Relaxed structures: P63/mmc Be(0001) on I4/mmm Ca4As2O(101)

8 cells of Be(0001) on 1 of Ca4As2O(101), with [11-20] along [010]; the film is strained by +2.2% and +0.2% in the plane and +0.1% along its normal. The learned potential PET-MAD placed the film on the substrate, for up to three pairs of terminations. DFT then relaxed up to 6 Å on each side of the interface, with the rest of the substrate held and the rest of the film rigid, and the same atoms of each slab alone.

The interface (12 As, 48 Be, 24 Ca and 6 O atoms), relaxed in r2SCAN+rVV10:
90
Lattice="4.5304 0 0 -2.2652 8.0062 0 0 0 50.4" pbc="T T F"
Ca 2.259 7.585 7.312
O 2.258 0.144 7.435
Ca 2.258 2.124 8.511
As 2.264 5.038 8.991
Ca -0.002 6.9 9.401
As -0.005 1.068 10.119
Ca 0.002 3.943 10.966
Ca 2.265 6.446 11.666
O 0 6.457 11.663
Ca 2.265 0.927 12.396
As 2.265 3.751 13.229
Ca 0 5.768 13.824
As 2.265 7.785 14.419
Ca 0 2.603 15.252
O 0 5.127 15.996
Ca 2.265 5.127 15.996
Ca 0 7.651 16.741
As 2.265 2.47 17.574
Ca 0 4.486 18.169
As 2.265 6.503 18.764
Ca 0 1.321 19.597
O 0 3.845 20.342
Ca 2.265 3.845 20.342
Ca 0 6.369 21.086
As 2.265 1.188 21.919
Ca 0 3.204 22.514
As 2.265 5.221 23.109
Ca 0 0.039 23.942
O 0 2.563 24.687
Ca 2.265 2.563 24.687
Ca 0 5.088 25.432
As 0 7.912 26.265
Ca 0 1.923 26.86
As 2.261 3.928 27.432
Ca 2.26 6.788 28.209
Ca 2.256 1.248 29.074
O -0.009 1.431 29.127
Ca -0.005 3.772 29.571
As -0.006 6.636 30.283
Ca -0.028 0.77 31.467
As 2.232 2.663 31.832
Ca 2.257 5.494 31.77
Be 2.212 1.276 33.95
Be 1.068 3.391 33.922
Be 3.354 3.386 33.921
Be -0.056 5.334 34.138
Be -1.204 7.32 34.134
Be 1.091 7.326 34.129
Be -0.057 1.266 34.241
Be 2.203 5.386 34.35
Be 2.21 2.653 35.844
Be 3.342 0.655 35.947
Be -0.056 2.661 35.874
Be -0.055 6.64 35.934
Be 1.077 0.644 35.954
Be -1.18 4.657 35.98
Be 1.068 4.655 35.978
Be 2.216 6.686 35.995
Be -0.05 1.331 37.743
Be 2.221 1.34 37.697
Be 1.085 3.332 37.7
Be 3.35 3.329 37.698
Be -1.181 7.335 37.739
Be 1.086 7.343 37.741
Be -0.048 5.335 37.755
Be 2.214 5.336 37.754
Be 1.083 0.656 39.524
Be 3.348 0.656 39.524
Be -0.05 2.657 39.524
Be 2.215 2.657 39.524
Be -1.183 4.659 39.524
Be 1.083 4.659 39.524
Be -0.05 6.66 39.524
Be 2.215 6.66 39.524
Be -0.053 1.336 41.308
Be 2.213 1.336 41.308
Be 1.08 3.337 41.308
Be 3.345 3.337 41.308
Be -0.053 5.339 41.308
Be 2.213 5.339 41.308
Be -1.185 7.34 41.308
Be 1.08 7.34 41.308
Be 1.079 0.658 43.133
Be 3.344 0.658 43.133
Be -0.054 2.66 43.133
Be 2.212 2.66 43.133
Be -1.186 4.661 43.133
Be 1.079 4.661 43.133
Be -0.053 6.663 43.133
Be 2.212 6.663 43.133

The slab of I4/mmm Ca4As2O(101) alone (12 As, 24 Ca and 6 O atoms), relaxed in r2SCAN+rVV10:
42
Lattice="4.5304 0 0 -2.2652 8.0062 0 0 0 38.4" pbc="T T F"
Ca 2.259 7.585 6.838
O 2.258 0.144 6.961
Ca 2.258 2.124 8.037
As 2.264 5.038 8.517
Ca -0.002 6.9 8.927
As -0.005 1.068 9.645
Ca 0.002 3.943 10.492
Ca 2.265 6.446 11.192
O 0 6.457 11.189
Ca 2.265 0.927 11.922
As 2.265 3.751 12.755
Ca 0 5.768 13.35
As 2.265 7.785 13.945
Ca 0 2.603 14.778
O 0 5.127 15.522
Ca 2.265 5.127 15.522
Ca 0 7.651 16.267
As 2.265 2.47 17.1
Ca 0 4.486 17.695
As 2.265 6.503 18.29
Ca 0 1.321 19.123
O 0 3.845 19.868
Ca 2.265 3.845 19.868
Ca 0 6.369 20.612
As 2.265 1.188 21.445
Ca 0 3.204 22.04
As 2.265 5.221 22.635
Ca 0 0.039 23.468
O 0 2.563 24.213
Ca 2.265 2.563 24.213
Ca 0 5.088 24.957
As 0 7.912 25.791
Ca 0 1.923 26.386
As 2.265 3.987 26.922
Ca 2.267 6.857 27.833
O 0.001 1.237 28.58
Ca 2.267 1.292 28.554
Ca 0 3.847 29.137
As 0 6.72 30.214
Ca 0.003 0.967 30.889
As 2.266 2.799 31.015
Ca 2.265 5.449 31.562

The strained slab of P63/mmc Be(0001) alone (48 Be atoms), relaxed in r2SCAN+rVV10:
48
Lattice="4.5304 0 0 -2.2652 8.0062 0 0 0 22.4" pbc="T T F"
Be -0.073 1.332 6.679
Be 2.192 1.332 6.679
Be 1.06 3.333 6.679
Be 3.325 3.333 6.679
Be -0.073 5.335 6.679
Be 2.192 5.335 6.679
Be -1.206 7.336 6.679
Be 1.06 7.336 6.679
Be 1.058 0.645 8.503
Be 3.323 0.645 8.503
Be -0.074 2.647 8.504
Be 2.191 2.647 8.503
Be -1.207 4.649 8.503
Be 1.058 4.649 8.503
Be -0.074 6.65 8.503
Be 2.191 6.65 8.503
Be -0.064 1.331 10.291
Be 2.201 1.331 10.291
Be 1.069 3.333 10.291
Be 3.334 3.333 10.291
Be -0.064 5.335 10.291
Be 2.201 5.335 10.291
Be -1.197 7.336 10.291
Be 1.069 7.336 10.291
Be 1.065 0.65 12.089
Be 3.33 0.65 12.089
Be -0.068 2.652 12.089
Be 2.197 2.652 12.089
Be -1.201 4.653 12.089
Be 1.065 4.653 12.089
Be -0.068 6.655 12.089
Be 2.197 6.655 12.089
Be -0.071 1.33 13.873
Be 2.195 1.33 13.873
Be 1.062 3.332 13.873
Be 3.327 3.332 13.873
Be -0.071 5.333 13.873
Be 2.195 5.333 13.873
Be -1.203 7.335 13.873
Be 1.062 7.335 13.873
Be 1.061 0.653 15.698
Be 3.326 0.653 15.698
Be -0.071 2.654 15.698
Be 2.194 2.654 15.698
Be -1.204 4.656 15.698
Be 1.061 4.656 15.698
Be -0.071 6.657 15.698
Be 2.194 6.657 15.698

The interface (12 As, 48 Be, 24 Ca and 6 O atoms), relaxed in r2SCAN+rVV10:
90
Lattice="4.5304 0 0 -2.2652 8.0062 0 0 0 50.4" pbc="T T F"
Ca 2.25 2.247 7.129
As 2.267 4.89 7.679
Ca 0.001 6.726 7.8
As -0.011 0.967 8.471
Ca -0.001 3.835 9.552
Ca 2.265 6.386 10.144
O -0.001 6.451 10.115
Ca 2.266 0.828 10.856
As 2.265 3.701 11.772
Ca 0 5.768 12.307
As 2.265 7.785 12.902
Ca 0 2.603 13.735
O 0 5.127 14.48
Ca 2.265 5.127 14.48
Ca 0 7.651 15.225
As 2.265 2.47 16.058
Ca 0 4.486 16.653
As 2.265 6.503 17.247
Ca 0 1.321 18.081
O 0 3.845 18.825
Ca 2.265 3.845 18.825
Ca 0 6.369 19.57
As 2.265 1.188 20.403
Ca 0 3.204 20.998
As 2.265 5.221 21.593
Ca 0 0.039 22.426
O 0 2.563 23.171
Ca 2.265 2.563 23.171
Ca 0 5.088 23.915
As 0 7.912 24.748
Ca 0 1.923 25.343
As 2.265 3.939 25.938
Ca 2.265 6.764 26.771
O 0.005 1.106 27.464
Ca 2.27 1.253 27.491
Ca 0.006 3.877 28.26
As 0.011 6.661 29.218
Ca 0.011 0.743 29.702
As 2.273 2.768 30.018
Ca 2.276 5.531 31.062
Ca 2.282 0.432 31.796
O 2.284 7.771 31.887
Be 2.291 7.675 33.453
Be 0.039 3.656 34.233
Be 2.299 3.678 34.216
Be 1.178 1.675 34.347
Be 3.43 1.676 34.344
Be -1.087 5.661 34.255
Be 1.154 5.661 34.26
Be 0.034 7.645 34.411
Be 2.297 6.386 36.039
Be 1.177 0.371 36.117
Be 3.425 0.369 36.117
Be 0.042 2.341 36.109
Be 2.302 2.373 36.107
Be -1.101 4.363 36.079
Be 1.175 4.371 36.081
Be 0.038 6.362 36.112
Be 1.165 1.68 37.903
Be 3.418 1.675 37.9
Be 0.024 3.673 37.876
Be 2.291 3.685 37.877
Be -1.109 5.678 37.885
Be 1.159 5.676 37.889
Be 0.027 7.679 37.916
Be 2.289 7.672 37.851
Be 1.159 0.354 39.685
Be 3.424 0.354 39.685
Be 0.027 2.355 39.685
Be 2.292 2.355 39.685
Be -1.106 4.357 39.685
Be 1.159 4.357 39.685
Be 0.027 6.358 39.685
Be 2.292 6.358 39.685
Be 1.156 1.675 41.469
Be 3.422 1.675 41.469
Be 0.024 3.676 41.469
Be 2.289 3.676 41.469
Be -1.109 5.678 41.469
Be 1.156 5.678 41.469
Be 0.024 7.68 41.469
Be 2.289 7.68 41.469
Be 1.156 0.351 43.294
Be 3.421 0.351 43.294
Be 0.023 2.353 43.294
Be 2.288 2.353 43.294
Be -1.11 4.354 43.294
Be 1.156 4.354 43.294
Be 0.023 6.356 43.294
Be 2.288 6.356 43.294

The slab of I4/mmm Ca4As2O(101) alone (12 As, 24 Ca and 6 O atoms), relaxed in r2SCAN+rVV10:
42
Lattice="4.5304 0 0 -2.2652 8.0062 0 0 0 38.4" pbc="T T F"
Ca 2.25 2.247 6.836
As 2.267 4.89 7.387
Ca 0.001 6.726 7.507
As -0.011 0.967 8.178
Ca -0.001 3.835 9.259
O -0.001 6.451 9.822
Ca 2.265 6.386 9.851
Ca 2.266 0.828 10.563
As 2.265 3.701 11.479
Ca 0 5.768 12.015
As 2.265 7.785 12.609
Ca 0 2.603 13.443
O 0 5.127 14.187
Ca 2.265 5.127 14.187
Ca 0 7.651 14.932
As 2.265 2.47 15.765
Ca 0 4.486 16.36
As 2.265 6.503 16.955
Ca 0 1.321 17.788
O 0 3.845 18.532
Ca 2.265 3.845 18.532
Ca 0 6.369 19.277
As 2.265 1.188 20.11
Ca 0 3.204 20.705
As 2.265 5.221 21.3
Ca 0 0.039 22.133
O 0 2.563 22.878
Ca 2.265 2.563 22.878
Ca 0 5.088 23.622
As 0 7.912 24.455
Ca 0 1.923 25.05
As 2.265 3.939 25.645
Ca 2.265 6.764 26.478
O 0 1.247 27.224
Ca 2.265 1.259 27.229
Ca 0 3.753 27.911
As 0 6.624 28.762
Ca 0 0.798 29.491
As 2.267 2.663 29.903
Ca 2.263 5.562 30.355
O 2.264 7.537 31.448
Ca 2.265 0.079 31.554
